Relaxed structures from a DFT study of interstitial C at the coincidence interface of tetragonal MoSi2(110) with N-terminated wurtzite AlN(000-1)

They can include metastable forms and reference structures, such as a clean host or a free molecule. Learned potentials proposed many of the starting structures, and made any amorphous part.

A periodic cell (Al36CMo27N36Si54), relaxed in r2SCAN with the first 30 atoms held:
154
Lattice="9.0347 0 0 4.4959 7.8367 0 1.1527 0.6486 26.192" pbc="T T T"
N 10.333 1.207 21.511
N 4.281 1.218 21.628
N 7.326 1.229 21.636
N 5.795 3.817 21.647
N 8.833 3.816 21.558
N 11.825 3.796 21.621
N 13.349 6.432 21.631
N 7.306 6.453 21.562
N 10.301 6.428 21.676
Al 10.304 2.911 22.219
Al 7.253 8.177 22.232
Al 4.296 2.95 22.343
Al 7.338 2.995 22.297
Al 8.756 5.531 22.294
Al 5.85 5.563 22.297
Al 11.84 5.551 22.33
Al 10.307 8.196 22.339
Al 13.354 8.193 22.272
Si 12.154 7.495 24.739
Mo 9.971 0.997 24.803
Si 7.702 2.291 24.816
Si 9.954 3.616 24.793
Mo 7.682 4.904 24.838
Si 5.426 6.222 24.814
Si 9.951 6.218 24.806
Si 7.698 7.517 24.796
Si 3.211 2.314 24.908
Si 5.39 3.575 24.898
Mo 12.213 4.898 24.947
Mo 5.437 1.001 24.951
Si 7.663 4.883 0.839
Si 12.205 7.514 0.817
Si 0.894 0.961 0.875
Si 5.422 0.964 0.878
Mo 7.684 2.279 0.887
Si 5.434 3.591 0.876
Si 9.943 3.592 0.874
Si 3.151 4.889 0.874
Mo 5.416 6.198 0.888
Mo 9.937 6.201 0.915
Si 7.678 7.503 0.877
Mo 3.162 2.277 0.955
Si 2.059 1.606 3.147
Si 6.579 1.607 3.127
Si 4.299 2.904 3.147
Si 8.805 2.902 3.128
Si 4.317 5.536 3.129
Si 8.829 5.532 3.125
Si 6.544 6.82 3.139
Si 11.062 6.823 3.124
Mo 4.312 0.299 3.175
Mo 8.828 0.298 3.151
Mo 6.564 4.217 3.154
Mo 11.081 4.217 3.165
Si 0.923 0.915 5.388
Si 5.435 0.917 5.402
Mo 3.192 2.237 5.427
Mo 7.698 2.228 5.408
Si 5.454 3.549 5.386
Si 9.973 3.547 5.363
Si 3.183 4.848 5.369
Si 7.683 4.843 5.392
Mo 5.441 6.161 5.415
Mo 9.959 6.153 5.416
Si 7.712 7.467 5.425
Si 12.22 7.466 5.397
Si 2.087 1.562 7.645
Si 8.813 2.843 7.585
Mo 6.578 4.183 7.646
Mo 11.124 4.174 7.628
Si 8.843 5.495 7.637
Mo 8.848 0.249 7.678
Mo 4.32 0.253 7.727
Si 6.591 1.554 7.686
Si 4.345 2.843 7.687
Si 4.345 5.488 7.652
Si 6.566 6.792 7.708
Si 11.077 6.79 7.667
Si 9.949 3.548 9.627
Si 3.269 4.708 9.79
Si 7.711 4.656 9.78
Si 0.954 0.937 9.915
Mo 7.765 2.246 9.866
Mo 5.446 6.079 9.928
Mo 9.999 6.076 9.9
Si 12.207 7.442 9.897
Mo 3.256 2.168 9.974
Si 7.691 7.558 10.012
Si 5.508 3.491 10.062
Si 5.468 0.958 10.173
C 7.894 6.016 11.004
Mo 11.805 5.769 11.928
Mo 8.841 0.388 12.03
Mo 10.168 3.084 11.968
Si 2.247 0.897 12.247
Si 3.634 3.406 12.232
Si 9.097 5.303 12.301
Si 5.195 5.929 12.343
Si 10.816 8.1 12.268
Si 7.818 2.642 12.352
N 2.772 0.478 13.934
N 4.216 3.053 13.932
N 5.776 0.417 13.992
N 7.248 3.011 14.012
N 5.75 5.639 13.992
N 8.756 5.667 14.015
N 11.77 5.66 14.14
N 8.815 0.411 14.224
N 10.261 3.071 14.195
Al 4.277 1.317 14.594
Al 5.738 3.887 14.604
Al 7.25 6.561 14.589
Al 1.248 1.332 14.725
Al 7.295 1.263 14.718
Al 2.722 3.936 14.722
Al 8.756 3.912 14.712
Al 4.218 6.52 14.748
Al 10.28 6.518 14.701
N 4.287 1.28 16.49
N 5.767 3.881 16.493
N 7.265 6.507 16.483
N 1.278 1.274 16.596
N 7.269 1.275 16.585
N 2.775 3.893 16.594
N 8.754 3.899 16.579
N 4.263 6.481 16.611
N 10.273 6.506 16.575
Al 4.274 3.008 17.197
Al 7.258 3.013 17.213
Al 10.291 3.024 17.192
Al 5.776 5.614 17.19
Al 8.765 5.64 17.201
Al 11.784 5.626 17.243
Al 7.285 8.238 17.172
Al 10.266 8.239 17.228
Al 13.29 8.232 17.206
N 7.298 8.206 19.041
N 4.289 2.981 19.078
N 7.279 2.986 19.087
N 10.307 2.994 19.059
N 5.786 5.585 19.072
N 8.794 5.606 19.073
N 11.796 5.6 19.123
N 10.286 8.208 19.11
N 13.29 8.204 19.08
Al 4.285 1.244 19.746
Al 10.316 1.241 19.653
Al 11.812 3.846 19.736
Al 8.801 3.856 19.697
Al 7.289 6.471 19.703
Al 13.318 6.465 19.745
Al 7.302 1.244 19.753
Al 5.783 3.85 19.754
Al 10.29 6.465 19.782

A periodic cell (Al36CMo27N36Si54), relaxed in r2SCAN with the first 30 atoms held:
154
Lattice="9.0347 0 0 4.4959 7.8367 0 1.1527 0.6486 26.192" pbc="T T T"
N 10.333 1.207 21.511
N 4.281 1.218 21.628
N 7.326 1.229 21.636
N 5.795 3.817 21.647
N 8.833 3.816 21.558
N 11.825 3.796 21.621
N 13.349 6.432 21.631
N 7.306 6.453 21.562
N 10.301 6.428 21.676
Al 10.304 2.911 22.219
Al 7.253 8.177 22.232
Al 4.296 2.95 22.343
Al 7.338 2.995 22.297
Al 8.756 5.531 22.294
Al 5.85 5.563 22.297
Al 11.84 5.551 22.33
Al 10.307 8.196 22.339
Al 13.354 8.193 22.272
Si 12.154 7.495 24.739
Mo 9.971 0.997 24.803
Si 7.702 2.291 24.816
Si 9.954 3.616 24.793
Mo 7.682 4.904 24.838
Si 5.426 6.222 24.814
Si 9.951 6.218 24.806
Si 7.698 7.517 24.796
Si 3.211 2.314 24.908
Si 5.39 3.575 24.898
Mo 12.213 4.898 24.947
Mo 5.437 1.001 24.951
Si 7.653 4.905 0.832
Si 12.193 7.535 0.811
Si 0.883 0.984 0.867
Si 5.412 0.987 0.872
Mo 3.151 2.298 0.942
Mo 7.673 2.301 0.874
Si 5.421 3.612 0.869
Si 9.931 3.612 0.868
Si 3.139 4.91 0.868
Mo 5.404 6.219 0.873
Mo 9.926 6.221 0.9
Si 7.666 7.525 0.872
Mo 4.29 0.341 3.148
Mo 8.805 0.339 3.127
Si 2.033 1.647 3.131
Si 6.56 1.652 3.116
Si 4.277 2.946 3.134
Si 8.786 2.946 3.118
Mo 6.541 4.26 3.128
Mo 11.056 4.258 3.142
Si 4.288 5.575 3.114
Si 8.805 5.574 3.11
Si 6.519 6.862 3.12
Si 11.039 6.867 3.109
Si 0.889 0.983 5.377
Si 5.421 0.991 5.377
Mo 3.152 2.308 5.389
Mo 7.675 2.295 5.377
Si 5.425 3.611 5.364
Si 9.934 3.608 5.356
Si 3.141 4.908 5.354
Si 7.655 4.905 5.361
Mo 5.402 6.221 5.377
Mo 9.925 6.207 5.384
Si 7.657 7.523 5.377
Si 12.185 7.531 5.375
Mo 4.291 0.339 7.576
Mo 8.807 0.339 7.641
Si 2.025 1.628 7.627
Si 4.311 2.925 7.611
Si 8.788 2.934 7.608
Mo 6.54 4.256 7.602
Mo 11.057 4.254 7.634
Si 4.289 5.577 7.606
Si 8.768 5.588 7.609
Si 11.052 6.885 7.622
Si 6.555 1.636 7.674
Si 6.523 6.878 7.669
C 4.294 0.336 9.695
Mo 3.249 2.225 9.83
Si 5.465 3.623 9.834
Si 9.853 3.752 9.762
Si 3.214 4.765 9.762
Si 7.613 4.886 9.825
Mo 9.831 6.284 9.819
Si 0.965 0.967 9.875
Mo 7.716 2.346 9.88
Mo 5.362 6.166 9.868
Si 12.111 7.547 9.869
Si 5.533 1.339 10.665
Si 7.556 7.157 10.655
Mo 10.309 2.784 11.938
Mo 11.825 5.747 11.943
Mo 8.811 0.338 12.072
Si 3.694 3.32 12.214
Si 7.855 2.601 12.346
Si 9.436 5.211 12.255
Si 5.253 5.895 12.315
Si 2.269 0.516 12.415
Si 10.821 7.993 12.446
N 4.269 2.957 13.928
N 7.308 2.954 14.01
N 5.8 5.562 13.978
N 8.837 5.562 13.964
N 7.277 8.184 14.1
N 10.312 8.178 14.13
N 10.325 2.941 14.17
N 11.823 5.564 14.168
N 13.325 8.177 14.252
Al 5.781 3.814 14.595
Al 7.324 6.414 14.628
Al 4.297 1.238 14.65
Al 2.769 3.837 14.716
Al 8.834 3.826 14.692
Al 10.33 6.415 14.735
Al 1.269 1.235 14.793
Al 7.336 1.216 14.763
Al 4.269 6.439 14.751
N 4.309 1.224 16.533
N 5.797 3.821 16.491
N 7.307 6.422 16.513
N 1.297 1.212 16.645
N 7.302 1.227 16.62
N 2.805 3.827 16.595
N 8.799 3.837 16.566
N 4.298 6.424 16.62
N 10.305 6.442 16.603
Al 4.304 2.955 17.211
Al 7.294 2.968 17.218
Al 10.323 2.967 17.209
Al 5.805 5.551 17.202
Al 8.805 5.57 17.221
Al 11.819 5.563 17.246
Al 7.311 8.169 17.189
Al 10.294 8.184 17.241
Al 13.31 8.171 17.233
N 4.307 2.951 19.088
N 7.298 2.959 19.091
N 10.324 2.964 19.071
N 5.802 5.551 19.081
N 8.813 5.57 19.086
N 11.815 5.566 19.127
N 7.314 8.17 19.055
N 10.302 8.175 19.121
N 13.303 8.168 19.099
Al 1.297 1.209 19.655
Al 4.299 1.214 19.749
Al 2.794 3.818 19.741
Al 8.817 3.826 19.704
Al 7.305 6.438 19.707
Al 7.315 1.217 19.756
Al 5.799 3.821 19.759
Al 4.298 6.432 19.751
Al 10.308 6.435 19.784

A periodic cell (Al36Mo27N36Si54), relaxed in r2SCAN with the first 30 atoms held:
153
Lattice="9.0347 0 0 4.4959 7.8367 0 1.1527 0.6486 26.192" pbc="T T T"
N 10.333 1.207 21.511
N 4.281 1.218 21.628
N 7.326 1.229 21.636
N 5.795 3.817 21.647
N 8.833 3.816 21.558
N 11.825 3.796 21.621
N 13.349 6.432 21.631
N 7.306 6.453 21.562
N 10.301 6.428 21.676
Al 10.304 2.911 22.219
Al 7.253 8.177 22.232
Al 4.296 2.95 22.343
Al 7.338 2.995 22.297
Al 8.756 5.531 22.294
Al 5.85 5.563 22.297
Al 11.84 5.551 22.33
Al 10.307 8.196 22.339
Al 13.354 8.193 22.272
Si 12.154 7.495 24.739
Mo 9.971 0.997 24.803
Si 7.702 2.291 24.816
Si 9.954 3.616 24.793
Mo 7.682 4.904 24.838
Si 5.426 6.222 24.814
Si 9.951 6.218 24.806
Si 7.698 7.517 24.796
Si 3.211 2.314 24.908
Si 5.39 3.575 24.898
Mo 12.213 4.898 24.947
Mo 5.437 1.001 24.951
Si 7.652 4.906 0.848
Si 12.193 7.536 0.827
Si 0.883 0.985 0.883
Si 5.411 0.988 0.887
Mo 7.672 2.302 0.891
Si 5.422 3.614 0.886
Si 9.932 3.614 0.883
Si 3.139 4.911 0.882
Mo 5.405 6.22 0.89
Mo 9.925 6.222 0.918
Si 7.667 7.526 0.887
Mo 3.152 2.299 0.958
Si 6.557 1.652 3.149
Si 8.783 2.947 3.146
Si 4.291 5.577 3.142
Si 8.804 5.574 3.142
Si 11.037 6.867 3.139
Mo 4.291 0.343 3.182
Mo 8.805 0.341 3.156
Si 2.035 1.651 3.162
Si 4.278 2.95 3.166
Mo 6.541 4.262 3.162
Mo 11.056 4.26 3.172
Si 6.522 6.865 3.152
Si 0.89 0.987 5.412
Si 5.403 0.985 5.432
Mo 3.157 2.308 5.435
Mo 7.671 2.293 5.419
Si 5.429 3.615 5.424
Si 9.933 3.611 5.394
Si 3.143 4.91 5.393
Si 7.651 4.906 5.421
Mo 5.406 6.227 5.418
Mo 9.921 6.212 5.43
Si 7.676 7.534 5.434
Si 12.184 7.532 5.411
Mo 4.29 0.342 7.714
Mo 8.807 0.343 7.673
Si 2.046 1.645 7.672
Si 6.552 1.644 7.715
Si 4.305 2.927 7.698
Si 8.777 2.949 7.654
Mo 6.54 4.26 7.667
Mo 11.056 4.259 7.666
Si 4.3 5.571 7.65
Si 8.775 5.592 7.694
Si 6.525 6.877 7.707
Si 11.03 6.875 7.67
Si 9.847 3.738 9.776
Si 3.226 4.785 9.77
Si 0.937 0.987 9.891
Mo 7.709 2.343 9.9
Mo 5.37 6.179 9.887
Si 12.136 7.535 9.889
Mo 3.194 2.264 9.962
Si 5.469 3.581 10.021
Si 7.611 4.941 10.012
Mo 9.884 6.251 9.955
Si 5.406 1.056 10.147
Si 7.677 7.462 10.109
Mo 10.296 2.778 11.944
Mo 11.838 5.747 11.946
Mo 8.812 0.334 12.057
Si 2.325 0.464 12.201
Si 3.754 3.412 12.212
Si 9.393 5.127 12.245
Si 10.761 8.04 12.232
Si 7.824 2.629 12.323
Si 5.282 5.854 12.296
N 4.273 2.981 13.918
N 8.837 5.535 13.946
N 7.312 8.169 13.944
N 7.305 2.948 13.997
N 5.805 5.559 13.968
N 10.286 8.179 13.978
N 10.337 2.93 14.15
N 11.818 5.574 14.152
N 13.325 8.17 14.208
Al 4.295 1.239 14.577
Al 5.789 3.816 14.598
Al 7.336 6.42 14.578
Al 1.299 1.208 14.707
Al 7.315 1.193 14.696
Al 2.767 3.844 14.703
Al 8.84 3.805 14.686
Al 4.27 6.436 14.728
Al 10.319 6.435 14.674
N 4.309 1.222 16.478
N 5.801 3.82 16.487
N 7.309 6.427 16.474
N 1.306 1.198 16.584
N 7.294 1.216 16.567
N 2.804 3.828 16.58
N 8.801 3.828 16.556
N 4.299 6.42 16.598
N 10.302 6.449 16.558
Al 4.303 2.95 17.188
Al 7.294 2.955 17.199
Al 10.327 2.951 17.183
Al 5.809 5.554 17.185
Al 8.806 5.57 17.192
Al 11.814 5.567 17.223
Al 7.315 8.168 17.161
Al 10.29 8.182 17.213
Al 13.313 8.171 17.195
N 7.315 8.169 19.035
N 4.306 2.947 19.073
N 7.298 2.953 19.077
N 10.325 2.957 19.053
N 5.804 5.551 19.07
N 8.813 5.569 19.067
N 11.813 5.566 19.112
N 10.301 8.174 19.101
N 13.304 8.17 19.073
Al 1.297 1.206 19.649
Al 4.299 1.212 19.741
Al 7.316 1.214 19.747
Al 2.793 3.815 19.73
Al 5.799 3.819 19.749
Al 8.819 3.822 19.693
Al 4.297 6.433 19.74
Al 7.307 6.438 19.699
Al 10.307 6.434 19.775

A slab (Al36CMo27N36Si54, net moment 2.1 μB), relaxed in r2SCAN with the first 30 atoms held:
154
Lattice="9.0347 0 0 4.4959 7.8367 0 0 0 37.78" pbc="T T F"
N 1.298 1.207 13.974
N 8.833 3.816 14.021
N 7.306 6.453 14.024
N 4.281 1.218 14.091
N 7.326 1.229 14.098
N 2.79 3.796 14.084
N 5.795 3.817 14.109
N 4.314 6.432 14.093
N 10.301 6.428 14.138
Al 2.757 0.34 14.695
Al 8.858 0.356 14.735
Al 10.304 2.911 14.682
Al 5.811 0.359 14.801
Al 4.296 2.95 14.805
Al 7.338 2.995 14.759
Al 8.756 5.531 14.757
Al 5.85 5.563 14.759
Al 11.84 5.551 14.793
Si 12.154 7.495 17.202
Mo 0.936 0.997 17.265
Si 7.702 2.291 17.278
Si 9.954 3.616 17.256
Mo 7.682 4.904 17.3
Si 5.426 6.222 17.276
Si 9.951 6.218 17.268
Si 7.698 7.517 17.259
Mo 5.437 1.001 17.413
Si 3.211 2.314 17.371
Si 5.39 3.575 17.36
Mo 3.178 4.898 17.41
C 11.816 7.366 6.342
N 4.323 2.941 6.5
N 10.295 2.945 6.508
N 11.818 6.006 6.492
N 6.115 0.238 6.55
N 8.523 0.24 6.558
N 5.796 5.593 6.552
N 8.806 5.596 6.552
N 2.799 0.33 6.685
N 7.307 3.035 6.761
Al 2.794 3.733 6.946
Al 1.21 1.236 6.972
Al 4.385 1.237 6.978
Al 5.731 3.896 7.025
Al 8.882 3.899 7.019
Al 7.3 6.35 7.075
Al 4.443 6.372 7.266
Al 10.159 6.375 7.267
Al 7.314 1.389 7.382
N 1.258 1.175 8.935
N 4.344 1.179 8.938
N 2.797 3.865 8.923
N 5.813 3.82 9.027
N 8.798 3.822 9.025
N 7.301 6.431 9.045
N 4.284 6.433 9.111
N 10.321 6.44 9.111
N 7.311 1.224 9.182
Al 4.295 2.947 9.545
Al 10.327 2.951 9.519
Al 2.804 0.338 9.562
Al 5.791 0.334 9.724
Al 8.835 0.332 9.7
Al 7.305 2.998 9.701
Al 5.814 5.548 9.655
Al 11.818 5.544 9.691
Al 8.792 5.554 9.65
N 2.81 0.349 11.486
N 4.295 2.945 11.504
N 10.334 2.952 11.467
N 5.804 0.336 11.613
N 8.82 0.333 11.577
N 7.304 2.96 11.59
N 5.796 5.554 11.565
N 8.816 5.566 11.554
N 11.817 5.557 11.595
Al 1.306 1.218 12.089
Al 8.835 3.821 12.13
Al 7.306 6.446 12.127
Al 4.29 1.222 12.171
Al 7.319 1.219 12.199
Al 2.793 3.802 12.155
Al 5.786 3.818 12.178
Al 4.299 6.427 12.193
Al 10.306 6.425 12.224
Si 4.323 0.34 19.538
Si 8.851 0.348 19.479
Si 2.035 1.633 19.533
Si 6.562 1.638 19.539
Mo 8.826 2.95 19.544
Si 6.575 4.263 19.536
Si 11.087 4.262 19.536
Si 4.292 5.558 19.537
Si 8.803 5.553 19.501
Mo 6.556 6.869 19.544
Mo 4.304 2.948 19.615
Mo 11.077 6.871 19.569
Mo 0.923 0.99 21.811
Mo 5.442 0.99 21.831
Si 3.186 2.3 21.812
Si 7.711 2.302 21.796
Si 5.43 3.6 21.817
Si 9.94 3.598 21.799
Mo 3.174 4.911 21.829
Mo 7.695 4.91 21.818
Si 5.442 6.225 21.801
Si 9.958 6.223 21.795
Si 7.671 7.512 21.804
Si 12.189 7.515 21.792
Si 4.325 0.342 24.077
Si 8.841 0.339 24.058
Si 2.04 1.632 24.058
Si 6.558 1.636 24.066
Mo 8.83 2.944 24.079
Mo 4.308 2.954 24.078
Si 6.584 4.269 24.073
Si 11.09 4.264 24.06
Si 4.292 5.56 24.07
Si 8.809 5.559 24.071
Mo 6.555 6.872 24.085
Mo 11.072 6.865 24.082
Mo 0.923 0.974 26.341
Mo 5.438 0.992 26.336
Si 3.183 2.297 26.302
Si 7.702 2.298 26.324
Si 5.442 3.607 26.305
Si 9.94 3.595 26.328
Mo 3.183 4.907 26.349
Mo 7.69 4.915 26.337
Si 12.193 7.519 26.322
Si 5.455 6.215 26.363
Si 9.947 6.219 26.359
Si 7.673 7.507 26.385
Si 2.062 1.655 28.529
Mo 4.273 2.95 28.524
Mo 8.843 2.963 28.526
Mo 11.081 6.908 28.538
Si 4.38 0.256 28.648
Si 8.838 0.399 28.585
Si 6.503 1.732 28.597
Si 6.641 4.215 28.607
Si 11.014 4.327 28.574
Si 4.332 5.457 28.564
Si 8.818 5.568 28.732
Mo 6.558 6.835 28.667
Si 7.498 1.202 30.65
Si 3.537 1.275 30.62
Mo 4.07 6.729 30.614
Mo 1.004 1.334 30.727
Mo 3.291 3.779 30.67
Si 9.704 3.786 30.828
Si 5.721 4.837 30.771
Si 10.806 5.874 30.841
Si 6.582 6.98 31.286

A slab (Al36Mo27N36Si54, net moment 4.1 μB), relaxed in r2SCAN with the first 30 atoms held:
153
Lattice="9.0347 0 0 4.4959 7.8367 0 0 0 37.78" pbc="T T F"
N 1.298 1.207 13.974
N 8.833 3.816 14.021
N 7.306 6.453 14.024
N 4.281 1.218 14.091
N 7.326 1.229 14.098
N 2.79 3.796 14.084
N 5.795 3.817 14.109
N 4.314 6.432 14.093
N 10.301 6.428 14.138
Al 2.757 0.34 14.695
Al 8.858 0.356 14.735
Al 10.304 2.911 14.682
Al 5.811 0.359 14.801
Al 4.296 2.95 14.805
Al 7.338 2.995 14.759
Al 8.756 5.531 14.757
Al 5.85 5.563 14.759
Al 11.84 5.551 14.793
Si 12.154 7.495 17.202
Mo 0.936 0.997 17.265
Si 7.702 2.291 17.278
Si 9.954 3.616 17.256
Mo 7.682 4.904 17.3
Si 5.426 6.222 17.276
Si 9.951 6.218 17.268
Si 7.698 7.517 17.259
Mo 5.437 1.001 17.413
Si 3.211 2.314 17.371
Si 5.39 3.575 17.36
Mo 3.178 4.898 17.41
N 5.816 0.337 6.498
N 10.325 2.953 6.503
N 5.799 5.565 6.501
N 4.302 2.95 6.748
N 2.804 0.341 6.755
N 8.824 0.338 6.757
N 7.311 2.949 6.751
N 8.813 5.565 6.755
N 11.824 5.565 6.75
Al 4.385 1.17 7.101
Al 7.245 1.168 7.108
Al 1.295 1.295 7.096
Al 2.726 3.784 7.099
Al 8.888 3.781 7.098
Al 5.806 3.907 7.1
Al 4.366 6.392 7.106
Al 7.233 6.394 7.101
Al 10.32 6.521 7.109
N 1.294 1.206 9.039
N 4.314 1.214 9.042
N 7.317 1.212 9.048
N 2.803 3.831 9.04
N 5.807 3.821 9.04
N 8.812 3.826 9.038
N 4.29 6.433 9.046
N 7.308 6.433 9.04
N 10.322 6.437 9.048
Al 2.809 0.339 9.621
Al 8.82 0.335 9.635
Al 4.304 2.952 9.642
Al 7.31 2.951 9.641
Al 10.327 2.956 9.615
Al 5.799 5.561 9.637
Al 8.817 5.567 9.637
Al 5.815 0.338 9.658
Al 11.822 5.566 9.658
N 2.812 0.34 11.526
N 8.813 0.332 11.547
N 10.33 2.958 11.522
N 8.819 5.568 11.546
N 5.814 0.336 11.582
N 4.303 2.951 11.559
N 7.306 2.951 11.557
N 5.797 5.557 11.554
N 11.819 5.566 11.582
Al 1.296 1.209 12.087
Al 8.822 3.825 12.129
Al 7.309 6.438 12.132
Al 4.303 1.214 12.171
Al 7.32 1.215 12.182
Al 2.796 3.818 12.166
Al 5.803 3.821 12.177
Al 4.298 6.434 12.179
Al 10.311 6.432 12.21
Si 4.323 0.34 19.538
Si 8.851 0.348 19.479
Si 2.035 1.633 19.532
Si 6.562 1.638 19.538
Mo 8.826 2.95 19.544
Si 6.575 4.263 19.535
Si 11.087 4.262 19.536
Si 4.292 5.558 19.536
Si 8.802 5.553 19.501
Mo 6.556 6.869 19.544
Mo 4.305 2.948 19.615
Mo 11.077 6.871 19.568
Mo 0.923 0.99 21.811
Mo 5.443 0.99 21.831
Si 3.186 2.3 21.811
Si 7.711 2.303 21.796
Si 5.43 3.601 21.816
Si 9.94 3.598 21.798
Mo 3.175 4.912 21.829
Mo 7.695 4.911 21.818
Si 5.442 6.225 21.801
Si 9.958 6.223 21.794
Si 7.671 7.512 21.804
Si 12.189 7.515 21.791
Si 4.325 0.342 24.076
Si 8.841 0.339 24.057
Si 2.04 1.633 24.058
Si 6.558 1.636 24.066
Mo 8.83 2.945 24.078
Mo 4.308 2.955 24.078
Si 6.584 4.269 24.073
Si 11.09 4.264 24.06
Si 4.292 5.56 24.07
Si 8.809 5.559 24.071
Mo 6.555 6.872 24.085
Mo 11.072 6.865 24.081
Mo 0.923 0.974 26.341
Mo 5.439 0.993 26.335
Si 3.183 2.297 26.302
Si 7.702 2.298 26.323
Si 5.442 3.607 26.305
Si 9.94 3.596 26.327
Mo 3.183 4.908 26.348
Mo 7.69 4.916 26.336
Si 12.193 7.52 26.322
Si 5.455 6.215 26.362
Si 9.947 6.22 26.358
Si 7.673 7.508 26.385
Si 2.061 1.657 28.529
Mo 4.273 2.95 28.523
Mo 8.843 2.964 28.524
Mo 11.081 6.908 28.538
Si 4.38 0.256 28.648
Si 8.839 0.399 28.585
Si 6.503 1.734 28.597
Si 6.641 4.215 28.607
Si 11.013 4.328 28.573
Si 4.332 5.457 28.564
Si 8.818 5.568 28.732
Mo 6.559 6.836 28.667
Si 7.502 1.207 30.648
Si 3.536 1.275 30.618
Mo 4.068 6.728 30.613
Mo 1.005 1.333 30.728
Mo 3.29 3.78 30.669
Si 9.703 3.786 30.827
Si 5.72 4.837 30.771
Si 10.805 5.874 30.842
Si 6.58 6.98 31.286

A slab (Al36CMo27N36Si54, net moment 6.1 μB), relaxed in r2SCAN with the first 30 atoms held:
154
Lattice="9.0347 0 0 4.4959 7.8367 0 0 0 37.78" pbc="T T F"
N 1.298 1.207 13.974
N 8.833 3.816 14.021
N 7.306 6.453 14.024
N 4.281 1.218 14.091
N 7.326 1.229 14.098
N 2.79 3.796 14.084
N 5.795 3.817 14.109
N 4.314 6.432 14.093
N 10.301 6.428 14.138
Al 2.757 0.34 14.695
Al 8.858 0.356 14.735
Al 10.304 2.911 14.682
Al 5.811 0.359 14.801
Al 4.296 2.95 14.805
Al 7.338 2.995 14.759
Al 8.756 5.531 14.757
Al 5.85 5.563 14.759
Al 11.84 5.551 14.793
Si 12.154 7.495 17.202
Mo 0.936 0.997 17.265
Si 7.702 2.291 17.278
Si 9.954 3.616 17.256
Mo 7.682 4.904 17.3
Si 5.426 6.222 17.276
Si 9.951 6.218 17.268
Si 7.698 7.517 17.259
Mo 5.437 1.001 17.413
Si 3.211 2.314 17.371
Si 5.39 3.575 17.36
Mo 3.178 4.898 17.41
N 5.815 0.337 6.5
N 10.325 2.952 6.506
N 5.798 5.564 6.502
N 4.301 2.95 6.748
N 7.311 2.95 6.75
N 11.822 5.565 6.749
N 2.804 0.339 6.754
N 8.824 0.337 6.755
N 8.813 5.565 6.752
Al 4.383 1.169 7.102
Al 7.246 1.169 7.107
Al 1.295 1.293 7.096
Al 2.726 3.784 7.1
Al 8.888 3.782 7.097
Al 5.806 3.906 7.101
Al 4.364 6.392 7.105
Al 7.234 6.392 7.099
Al 10.318 6.519 7.108
N 1.294 1.206 9.038
N 4.314 1.214 9.042
N 7.317 1.212 9.046
N 2.803 3.83 9.041
N 5.807 3.821 9.04
N 8.812 3.826 9.039
N 4.29 6.433 9.046
N 7.308 6.433 9.039
N 10.322 6.437 9.048
Al 2.809 0.339 9.621
Al 8.819 0.335 9.634
Al 4.304 2.952 9.643
Al 7.31 2.951 9.641
Al 10.327 2.956 9.615
Al 5.799 5.561 9.637
Al 8.817 5.567 9.637
Al 5.815 0.338 9.658
Al 11.822 5.565 9.658
N 2.812 0.34 11.526
N 8.813 0.332 11.546
N 10.33 2.957 11.522
N 8.819 5.568 11.546
N 5.814 0.336 11.581
N 4.303 2.951 11.559
N 7.306 2.951 11.557
N 5.797 5.558 11.553
N 11.819 5.565 11.582
Al 1.296 1.209 12.087
Al 8.822 3.825 12.13
Al 7.309 6.438 12.132
Al 4.303 1.213 12.171
Al 7.32 1.215 12.183
Al 2.796 3.818 12.166
Al 5.803 3.821 12.177
Al 4.298 6.434 12.18
Al 10.311 6.432 12.21
Si 4.323 0.34 19.538
Si 8.851 0.348 19.48
Si 2.035 1.633 19.534
Si 6.562 1.638 19.538
Mo 8.826 2.95 19.543
Si 6.575 4.263 19.536
Si 11.088 4.262 19.536
Si 4.292 5.558 19.537
Si 8.803 5.553 19.502
Mo 6.556 6.869 19.544
Mo 4.304 2.948 19.614
Mo 11.078 6.87 19.569
Mo 0.923 0.989 21.812
Mo 5.441 0.991 21.828
Si 3.186 2.3 21.813
Si 7.711 2.302 21.796
Si 5.431 3.6 21.816
Si 9.941 3.599 21.796
Mo 3.176 4.91 21.829
Mo 7.695 4.91 21.817
Si 5.442 6.225 21.8
Si 9.958 6.222 21.796
Si 7.671 7.511 21.805
Si 12.19 7.514 21.794
Si 4.324 0.339 24.073
Si 8.842 0.337 24.067
Si 2.041 1.635 24.065
Si 6.557 1.631 24.059
Mo 4.311 2.948 24.08
Mo 8.828 2.945 24.072
Si 6.58 4.271 24.074
Si 11.094 4.266 24.063
Si 4.296 5.563 24.067
Si 8.808 5.558 24.075
Mo 6.555 6.873 24.083
Mo 11.071 6.869 24.078
Mo 5.446 0.974 26.344
Si 3.196 2.304 26.32
Si 7.704 2.31 26.285
Si 5.435 3.617 26.318
Si 9.938 3.601 26.316
Mo 3.18 4.924 26.32
Mo 7.681 4.921 26.345
Si 12.195 7.516 26.343
Mo 0.923 0.978 26.351
Si 5.44 6.222 26.386
Si 9.959 6.207 26.367
Si 7.664 7.505 26.362
Si 2.13 1.624 28.546
Si 6.54 1.707 28.513
Mo 4.304 2.948 28.483
Mo 8.822 2.982 28.498
Si 11.079 4.218 28.511
Si 4.34 0.257 28.647
Si 8.815 0.492 28.632
Si 4.293 5.487 28.609
Mo 11.115 6.812 28.593
Si 6.608 4.233 28.666
Si 8.802 5.578 28.725
Mo 6.531 6.863 28.678
C 4.985 1.347 30.101
Mo 1.07 1.433 30.712
Si 9.594 3.915 30.696
Mo 3.115 4.515 30.731
Mo 4.08 6.976 30.702
Si 6.497 0.518 30.816
Si 3.465 2.104 30.82
Si 5.673 4.924 30.836
Si 10.324 6.149 31.04
Si 6.609 7.074 31.255
